Relaxed structures from a DFT study of Ru on Si's site in GeSi3 (P-4m2)

They can include metastable forms and reference structures, such as a clean host or a free molecule. Learned potentials proposed many of the starting structures, and made any amorphous part.

A periodic cell (Ge12RuSi35), relaxed in DD-RSH-CAM:
48
Lattice="-3.8855 -7.7711 -5.4926 3.8855 -7.7711 5.4926 -7.7711 3.8855 5.4926" pbc="T T T"
Ge -3.875 -7.77 -5.475
Si -5.801 -5.827 -2.735
Ru -1.939 -5.819 -2.689
Si -1.933 -11.656 -1.392
Si -5.825 -7.767 -1.406
Si -1.951 -7.747 -1.43
Si -5.839 -3.881 -1.396
Si -1.948 -3.906 -1.418
Ge -3.881 -11.657 0.01
Ge 0.015 -11.662 0.02
Ge -3.884 -7.769 0.006
Ge -0.014 -7.774 -0.006
Ge -7.788 -3.874 0.016
Ge -3.888 -3.889 0.004
Si -3.89 -9.718 1.416
Si -0.001 -9.719 1.412
Si -7.768 -5.826 1.4
Si -3.885 -5.826 1.412
Si -0.003 -5.829 1.403
Si -3.904 -1.946 1.418
Si -0.008 -1.938 1.411
Si 0.086 -13.604 1.472
Si -7.853 -1.94 1.458
Si -9.713 -5.82 2.728
Si 1.937 -5.828 2.749
Si -5.835 -9.714 2.756
Si -1.943 -9.712 2.756
Si -5.83 -5.827 2.75
Si -1.939 -5.825 2.754
Si -5.86 -1.946 2.757
Si -1.949 -1.94 2.755
Si -5.833 -11.66 4.088
Si -5.829 -7.769 4.089
Si -1.942 -7.77 4.093
Si 1.948 -7.772 4.105
Si -5.833 -3.889 4.09
Si -1.94 -3.885 4.09
Si -5.829 -0.001 4.085
Ge -3.891 -7.779 5.506
Ge 0.001 -7.777 5.507
Ge -3.887 -3.889 5.498
Ge -7.775 0.002 5.484
Ge -3.886 -0.001 5.494
Si -3.876 -5.834 6.898
Si 0.017 -5.831 6.905
Si -3.89 -1.945 6.899
Si -5.823 -5.838 8.229
Si -1.932 -5.832 8.243

A periodic cell (Ge12RuSi35, charge -1, net moment 1 μB), relaxed in DD-RSH-CAM:
48
Lattice="-3.8855 -7.7711 -5.4926 3.8855 -7.7711 5.4926 -7.7711 3.8855 5.4926" pbc="T T T"
Ge -3.895 -7.752 -5.475
Si -5.902 -5.829 -2.752
Si -1.94 -7.648 -1.501
Si -1.955 -4.016 -1.49
Si -1.936 -11.638 -1.416
Si -5.824 -7.768 -1.418
Si -5.84 -3.886 -1.413
Ge -0.01 -11.677 0.021
Ge -7.768 -7.772 -0.001
Ge -3.856 -7.762 -0.032
Ge -0.035 -7.774 -0.037
Ge -7.765 -3.856 0.027
Ge -3.864 -3.889 -0.031
Ge -0.033 -3.885 -0.041
Si -3.897 -9.705 1.394
Si -0.017 -9.717 1.387
Si -7.753 -5.825 1.398
Si -3.888 -5.825 1.388
Si 0.001 -5.829 1.378
Si -3.832 -1.948 1.391
Si 0.028 -1.94 1.38
Si -0.047 -13.602 1.497
Si -7.72 -1.945 1.498
Ru -9.714 -1.938 2.624
Si 1.914 -9.762 2.74
Si -1.953 -9.712 2.74
Si -9.698 -5.786 2.728
Si -1.936 -5.823 2.73
Si 1.93 -5.827 2.741
Si -5.746 -1.943 2.744
Si -1.903 -1.939 2.733
Si -5.83 -9.715 2.757
Si -5.817 -5.835 2.756
Si -5.832 -11.652 4.107
Si -5.828 -7.777 4.107
Si -1.948 -7.765 4.074
Si 1.945 -7.789 4.077
Si -5.827 -3.884 4.084
Si -1.94 -3.883 4.074
Si -5.83 -0.004 4.082
Ge -3.875 -7.798 5.52
Ge -0.001 -7.772 5.488
Ge -3.886 -3.893 5.497
Ge 0 -3.884 5.49
Si -3.914 -5.839 6.9
Si -0.058 -5.83 6.896
Si -3.888 -1.944 6.9
Si -1.982 -5.823 8.252

A periodic cell (Ge12RuSi35, charge -2), relaxed in DD-RSH-CAM:
48
Lattice="-3.8855 -7.7711 -5.4926 3.8855 -7.7711 5.4926 -7.7711 3.8855 5.4926" pbc="T T T"
Ge -3.915 -7.731 -5.442
Si -6.008 -5.827 -2.737
Si -1.929 -7.537 -1.583
Si -1.956 -4.132 -1.577
Si -1.93 -11.624 -1.413
Si -5.82 -7.766 -1.408
Si -5.848 -3.885 -1.4
Ge -3.817 -7.753 -0.057
Ge -0.067 -7.766 -0.058
Ge -3.827 -3.899 -0.061
Ge -0.073 -3.89 -0.063
Ge -3.888 -11.649 0.004
Ge -7.758 -7.766 0.022
Ge -0.03 -11.701 0.059
Ge -7.747 -3.826 0.078
Si -3.902 -9.689 1.394
Si -0.029 -9.709 1.379
Si -7.736 -5.819 1.426
Si -3.893 -5.825 1.387
Si 0.007 -5.826 1.371
Si -3.765 -1.96 1.377
Si 0.064 -1.948 1.368
Si -0.156 -13.609 1.572
Si -7.618 -1.938 1.594
Ru -9.718 -1.943 2.437
Si -1.959 -9.714 2.743
Si -9.684 -5.756 2.749
Si -1.934 -5.823 2.727
Si -1.859 -1.935 2.732
Si 1.884 -9.792 2.76
Si -5.823 -9.712 2.784
Si -5.802 -5.839 2.79
Si 1.924 -5.827 2.755
Si -5.634 -1.94 2.759
Si -1.956 -7.763 4.078
Si 1.945 -7.801 4.077
Si -5.818 -3.876 4.105
Si -1.941 -3.882 4.077
Si -5.827 -0.009 4.109
Si -5.831 -11.641 4.156
Si -5.827 -7.783 4.155
Ge -0.004 -7.771 5.491
Ge -3.88 -3.896 5.522
Ge -3.856 -7.82 5.565
Si -3.942 -5.843 6.926
Si -0.132 -5.827 6.903
Si -3.885 -1.94 6.923
Si -2.023 -5.817 8.291
